Relaxed structures: Pnma GdScO3(100) on Fm-3m LaN(100)

2 cells of GdScO3(100) on 6 of LaN(100), with [001] along [001]; the film is strained by +0.3% and −3.0% in the plane and +0.9% along its normal. The learned potential PET-MAD placed the film on the substrate, for up to three pairs of terminations. DFT then relaxed up to 6 Å on each side of the interface, with the rest of the substrate held and the rest of the film rigid, and the same atoms of each slab alone.

The interface (28 Gd, 54 La, 54 N, 84 O and 28 Sc atoms), relaxed in r2SCAN+rVV10:
248
Lattice="3.7406 3.7406 0 -11.2218 11.2218 0 0 0 56" pbc="T T F"
La 0.002 0.002 7.002
La -3.738 3.743 7.002
La 0.002 3.743 7.002
La -7.479 7.484 7.002
La -3.738 7.483 7.002
La -7.479 11.224 7.002
N -1.877 5.598 7.095
N 1.864 5.598 7.095
N -5.617 9.339 7.095
N -1.877 9.339 7.095
N -9.358 13.079 7.095
N -5.617 13.079 7.095
N -0.004 3.743 9.447
N 3.737 3.743 9.447
N -3.744 7.484 9.447
N -0.004 7.484 9.447
N -7.485 11.225 9.447
N -3.744 11.225 9.447
La -1.867 1.871 9.528
La -5.608 5.611 9.528
La -1.867 5.611 9.528
La -9.349 9.352 9.528
La -5.608 9.352 9.528
La -9.349 13.092 9.528
La 0 0 12.123
N -1.87 1.87 12.123
N 1.87 1.87 12.123
La -3.741 3.741 12.123
La 0 3.741 12.123
N -5.611 5.611 12.123
N -1.87 5.611 12.123
La -7.481 7.481 12.123
La -3.741 7.481 12.123
N -9.351 9.351 12.123
N -5.611 9.351 12.123
La -7.481 11.222 12.123
N 0 0 14.768
La -1.87 1.87 14.768
La 1.87 1.87 14.768
N -3.741 3.741 14.768
N 0 3.741 14.768
La -5.611 5.611 14.768
La -1.87 5.611 14.768
N -7.481 7.481 14.768
N -3.741 7.481 14.768
La -9.351 9.351 14.768
La -5.611 9.351 14.768
N -7.481 11.222 14.768
La 0 0 17.413
N -1.87 1.87 17.413
N 1.87 1.87 17.413
La -3.741 3.741 17.413
La 0 3.741 17.413
N -5.611 5.611 17.413
N -1.87 5.611 17.413
La -7.481 7.481 17.413
La -3.741 7.481 17.413
N -9.351 9.351 17.413
N -5.611 9.351 17.413
La -7.481 11.222 17.413
N 0 0 20.058
La -1.87 1.87 20.058
La 1.87 1.87 20.058
N -3.741 3.741 20.058
N 0 3.741 20.058
La -5.611 5.611 20.058
La -1.87 5.611 20.058
N -7.481 7.481 20.058
N -3.741 7.481 20.058
La -9.351 9.351 20.058
La -5.611 9.351 20.058
N -7.481 11.222 20.058
La 0 0 22.703
N -1.87 1.87 22.703
N 1.87 1.87 22.703
La -3.741 3.741 22.703
La 0 3.741 22.703
N -5.611 5.611 22.703
N -1.87 5.611 22.703
La -7.481 7.481 22.703
La -3.741 7.481 22.703
N -9.351 9.351 22.703
N -5.611 9.351 22.703
La -7.481 11.222 22.703
La -5.589 5.595 25.241
N -3.634 7.59 25.25
La -1.88 5.625 25.308
La 1.856 5.605 25.305
N 0.062 7.396 25.277
La -5.565 9.316 25.302
N -3.814 11.272 25.283
La -5.616 13.094 25.329
N 0.057 3.916 25.363
N -7.48 14.858 25.392
La 1.862 1.869 25.486
N -7.43 11.223 25.563
N -5.368 5.783 27.637
N 1.237 1.959 27.743
N -2.096 5.56 27.749
N -5.584 9.204 27.722
La -3.877 3.879 27.867
La -7.27 7.286 27.858
La -0.146 3.892 27.999
La -3.705 7.453 28.025
La -7.209 10.972 28.049
La -0.126 0.236 28.309
N -1.933 2.329 28.495
N -8.541 9.208 28.702
O -7.22 12.824 30.146
O 1.921 3.881 30.23
O -1.121 7.292 30.164
O -3.735 9.857 30.161
O -4.151 6.855 30.596
Gd 1.009 6.061 30.692
O -10.07 12.132 30.667
Gd -4.929 11.962 30.767
O -0.668 4.547 30.985
Sc -2.321 5.861 30.954
Sc -5.136 8.671 31.024
Sc 0.509 2.787 31.088
O -6.421 10.315 31.149
Sc -8.209 11.432 31.116
Gd -1.936 9.076 31.276
Gd -7.678 14.452 31.618
O -1.088 2.101 32.245
O -3.105 4.26 32.169
O -6.73 7.853 32.195
O -8.948 9.869 32.257
O -2.051 6.753 32.777
O -4.208 8.909 32.801
O 1.388 3.232 32.86
O -7.753 12.339 32.882
Gd -1.146 4.223 33.473
O -5.233 5.742 33.546
Gd -6.764 9.838 33.51
O -10.897 11.302 33.763
Sc -0.541 7.625 33.862
Sc -3.347 10.424 33.891
Sc 2.221 4.801 33.978
Sc -6.19 13.192 34.008
O 0.371 5.74 34.173
O -5.239 11.343 34.188
Gd -3.72 7.23 34.32
Gd -9.395 12.817 34.391
O -0.73 2.59 35.092
O -2.77 4.647 35.062
O -6.344 8.2 35.082
O -8.392 10.246 35.102
O 1.903 3.677 35.689
O -1.681 7.288 35.691
O -3.708 9.287 35.689
O -7.292 12.899 35.691
Gd 0.921 6.288 36.437
Gd -4.689 11.899 36.437
O -4.32 6.647 36.537
O -9.931 12.258 36.537
Sc 0.36 2.925 36.836
Sc -2.446 5.728 36.836
Sc -5.251 8.535 36.836
Sc -8.056 11.339 36.836
O -0.572 4.809 37.134
O -6.183 10.42 37.134
Gd -2.071 8.909 37.233
Gd -7.681 14.52 37.233
O -1.181 2.172 37.983
O -3.208 4.168 37.98
O -6.792 7.783 37.983
O -8.819 9.779 37.98
O 1.466 3.234 38.59
O -2.118 6.847 38.586
O -4.144 8.845 38.59
O -7.729 12.458 38.586
Gd -1.136 4.232 39.336
Gd -6.747 9.843 39.336
O -5.248 5.744 39.435
O -10.859 11.354 39.435
Sc 2.231 4.793 39.732
Sc -0.575 7.597 39.732
Sc -3.38 10.404 39.732
Sc -6.186 13.208 39.732
O 0.356 5.711 40.031
O -5.255 11.322 40.031
Gd -3.755 7.225 40.13
Gd -9.366 12.836 40.13
O -0.746 2.613 40.877
O -2.772 4.607 40.882
O -6.356 8.224 40.877
O -8.383 10.218 40.882
O 1.903 3.677 41.484
O -1.681 7.288 41.486
O -3.708 9.287 41.484
O -7.292 12.899 41.486
Gd 0.921 6.288 42.231
Gd -4.689 11.899 42.231
O -4.32 6.647 42.331
O -9.931 12.258 42.331
Sc 0.36 2.925 42.631
Sc -2.446 5.728 42.631
Sc -5.251 8.535 42.631
Sc -8.056 11.339 42.631
O -0.572 4.809 42.928
O -6.183 10.42 42.928
Gd -2.071 8.909 43.027
Gd -7.681 14.52 43.027
O -1.181 2.172 43.777
O -3.208 4.168 43.774
O -6.792 7.783 43.777
O -8.819 9.779 43.774
O 1.476 3.259 44.342
O -2.116 6.843 44.344
O -4.135 8.87 44.342
O -7.727 12.453 44.344
Gd -1.137 4.233 45.096
Gd -6.748 9.844 45.096
O -5.248 5.732 45.26
O -10.859 11.343 45.26
Sc 2.197 4.792 45.514
Sc -0.578 7.561 45.513
Sc -3.414 10.403 45.514
Sc -6.189 13.172 45.513
O 0.334 5.702 45.873
Gd -3.733 7.249 45.895
O -5.277 11.313 45.873
Gd -9.344 12.86 45.895
O -0.705 2.599 46.579
O -2.772 4.662 46.577
O -6.316 8.209 46.579
O -8.383 10.273 46.577
O 1.852 3.628 47.189
O -1.742 7.219 47.188
O -3.759 9.239 47.189
O -7.353 12.83 47.188
Gd 0.818 6.186 48.132
Gd -4.793 11.797 48.132
O -4.174 6.807 48.195
O -9.785 12.418 48.195
Sc 0.181 2.9 48.324
Sc -2.469 5.55 48.322
Sc -5.43 8.511 48.324
Sc -8.079 11.161 48.322
Gd -1.927 9.052 48.523
Gd -7.538 14.663 48.523
O -0.652 4.717 48.715
O -6.263 10.328 48.715
O -1.114 1.634 49.181
O -3.738 4.253 49.178
O -6.725 7.245 49.181
O -9.349 9.864 49.178

The strained slab of Pnma GdScO3(100) alone (28 Gd, 84 O and 28 Sc atoms), relaxed in r2SCAN+rVV10:
140
Lattice="3.7406 3.7406 0 -11.2218 11.2218 0 0 0 32" pbc="T T F"
O 1.818 4.177 6.492
O -1.183 7.178 6.492
O -3.793 9.788 6.492
O -6.793 12.789 6.492
O -4.24 6.731 6.987
O -9.851 12.342 6.987
Gd 0.776 6.137 7.12
Gd -4.834 11.748 7.12
Sc 0.526 2.925 7.365
O -0.748 4.613 7.445
Sc -2.435 5.888 7.366
Sc -5.085 8.536 7.365
O -6.358 10.224 7.445
Sc -8.046 11.498 7.366
Gd -1.988 8.983 7.585
Gd -7.599 14.594 7.585
O -1.12 2.183 8.502
O -3.177 4.243 8.501
O -6.731 7.794 8.502
O -8.787 9.854 8.501
O 1.401 3.265 9.119
O -2.095 6.766 9.118
O -4.21 8.876 9.119
O -7.706 12.377 9.118
Gd -1.151 4.208 9.801
Gd -6.761 9.819 9.801
O -5.251 5.722 9.861
O -10.862 11.333 9.862
Sc 2.263 4.791 10.199
Sc -0.568 7.626 10.2
Sc -3.348 10.402 10.199
Sc -6.179 13.237 10.2
O 0.383 5.745 10.426
O -5.228 11.356 10.426
Gd -3.755 7.215 10.623
Gd -9.366 12.827 10.623
O -0.723 2.574 11.368
O -2.781 4.643 11.364
O -6.333 8.185 11.368
O -8.392 10.254 11.364
O 1.909 3.677 11.958
O -1.675 7.288 11.959
O -3.702 9.288 11.958
O -7.286 12.899 11.959
Gd 0.927 6.288 12.705
Gd -4.684 11.899 12.705
O -4.314 6.647 12.805
O -9.925 12.258 12.805
Sc 0.366 2.925 13.104
Sc -2.44 5.729 13.104
Sc -5.245 8.536 13.104
Sc -8.05 11.339 13.104
O -0.566 4.81 13.402
O -6.177 10.421 13.402
Gd -2.064 8.91 13.501
Gd -7.675 14.52 13.501
O -3.202 4.169 14.248
O -8.813 9.78 14.248
O -1.175 2.173 14.251
O -6.786 7.784 14.251
O 1.473 3.235 14.858
O -2.112 6.848 14.854
O -4.138 8.845 14.858
O -7.723 12.459 14.854
Gd -1.13 4.232 15.605
Gd -6.741 9.843 15.605
O -5.242 5.744 15.704
O -10.853 11.355 15.704
Sc 2.237 4.794 16.001
Sc -0.569 7.598 16
Sc -3.374 10.405 16.001
Sc -6.18 13.209 16
O 0.362 5.712 16.299
O -5.249 11.323 16.299
Gd -3.749 7.225 16.399
Gd -9.36 12.836 16.399
O -0.739 2.613 17.146
O -2.766 4.607 17.15
O -6.35 8.224 17.146
O -8.377 10.218 17.15
O 1.909 3.677 17.752
O -1.675 7.288 17.754
O -3.702 9.288 17.752
O -7.286 12.899 17.754
Gd 0.927 6.288 18.5
Gd -4.684 11.899 18.5
O -4.314 6.647 18.6
O -9.925 12.258 18.6
Sc 0.366 2.925 18.899
Sc -2.44 5.729 18.899
Sc -5.245 8.536 18.899
Sc -8.05 11.339 18.899
O -0.566 4.81 19.197
O -6.177 10.421 19.197
Gd -2.064 8.91 19.296
Gd -7.675 14.52 19.296
O -1.175 2.173 20.046
O -3.202 4.169 20.043
O -6.786 7.784 20.046
O -8.813 9.78 20.043
O 1.482 3.26 20.61
O -2.11 6.843 20.613
O -4.129 8.87 20.61
O -7.721 12.454 20.613
Gd -1.131 4.234 21.365
Gd -6.742 9.845 21.365
O -5.242 5.732 21.528
O -10.853 11.343 21.528
Sc 2.203 4.792 21.782
Sc -0.572 7.561 21.781
Sc -3.408 10.403 21.782
Sc -6.183 13.172 21.781
O 0.34 5.703 22.142
O -5.271 11.313 22.142
Gd -3.727 7.249 22.163
Gd -9.338 12.86 22.163
O -0.699 2.599 22.847
O -2.766 4.662 22.846
O -6.31 8.21 22.847
O -8.377 10.273 22.846
O 1.858 3.629 23.457
O -1.736 7.22 23.456
O -3.753 9.24 23.457
O -7.347 12.831 23.456
Gd 0.824 6.186 24.4
Gd -4.787 11.797 24.4
O -4.168 6.807 24.463
O -9.779 12.418 24.463
Sc 0.187 2.9 24.592
Sc -2.463 5.55 24.59
Sc -5.424 8.511 24.592
Sc -8.073 11.161 24.59
Gd -1.921 9.052 24.791
Gd -7.532 14.663 24.791
O -0.646 4.718 24.984
O -6.257 10.329 24.984
O -1.108 1.634 25.449
O -3.732 4.254 25.447
O -6.719 7.245 25.449
O -9.343 9.865 25.447
